Relaxed structures: HfSe3 on HfS2

In the stack, the two sheets are strained by up to about 3% to share a cell.

The stack (Hf23S22Se36), relaxed in r2SCAN+rVV10:
81
Lattice="9.406 0 0 0.5238 13.1043 0 0 0 26.4602" pbc="T T F"
S 2.026 0.401 6.991
S 8.057 1.59 6.992
S 4.684 2.781 6.992
S 1.306 3.968 6.99
S 7.345 5.162 6.986
S 3.973 6.355 6.983
S 0.6 7.548 6.979
S 6.634 8.738 6.978
S 3.263 9.932 6.982
S 9.294 11.125 6.984
S 5.925 12.318 6.987
Hf 6.034 1.189 8.447
Hf 2.66 2.381 8.444
Hf 8.691 3.573 8.445
Hf 5.319 4.766 8.438
Hf 1.945 5.957 8.431
Hf 7.981 7.146 8.431
Hf 4.612 8.337 8.431
Hf 1.238 9.529 8.431
Hf 7.271 10.72 8.433
Hf 3.899 11.91 8.438
Hf 0.524 13.102 8.443
S 4.01 0.793 9.899
S 0.635 1.98 9.901
S 6.663 3.181 9.899
S 3.29 4.375 9.89
S 9.326 5.56 9.887
S 5.956 6.754 9.884
S 2.584 7.942 9.876
S 8.617 9.129 9.877
S 5.25 10.321 9.882
S 1.877 11.509 9.889
S 7.907 12.7 9.899
Se 2.267 1.224 13.31
Se 7.226 1.511 13.308
Se 8.624 3.41 13.308
Se 4.184 3.683 13.325
Se 5.575 5.588 13.316
Se 1.136 5.879 13.316
Se 2.533 7.78 13.348
Se 7.487 8.068 13.303
Se 8.889 9.966 13.328
Se 4.426 10.247 13.33
Se 5.836 12.138 13.298
Se 1.378 12.439 13.327
Hf 9.449 1.372 14.923
Hf 6.404 3.549 14.923
Hf 3.354 5.73 14.93
Hf 9.707 7.918 14.927
Hf 6.66 10.105 14.921
Hf 3.613 12.293 14.924
Se 4.746 1.366 15.883
Se 1.696 3.552 15.883
Se 8.055 5.736 15.881
Se 5.008 7.919 15.884
Se 1.957 10.105 15.885
Se 8.316 12.289 15.882
Se 1.566 0.277 16.88
Se 7.923 2.459 16.88
Se 4.878 4.643 16.881
Se 1.827 6.827 16.883
Se 8.183 9.012 16.879
Se 5.139 11.198 16.878
Hf 6.269 0.276 17.839
Hf 3.221 2.46 17.839
Hf 9.58 4.645 17.839
Hf 6.532 6.829 17.839
Hf 3.483 9.012 17.839
Hf 9.841 11.197 17.839
Se 8.495 0.133 19.447
Se 4.043 0.42 19.447
Se 5.446 2.316 19.447
Se 0.996 2.605 19.446
Se 2.4 4.499 19.447
Se 7.355 4.789 19.445
Se 8.757 6.685 19.447
Se 4.305 6.972 19.446
Se 5.708 8.868 19.447
Se 1.258 9.157 19.446
Se 2.662 11.052 19.447
Se 7.616 11.341 19.446
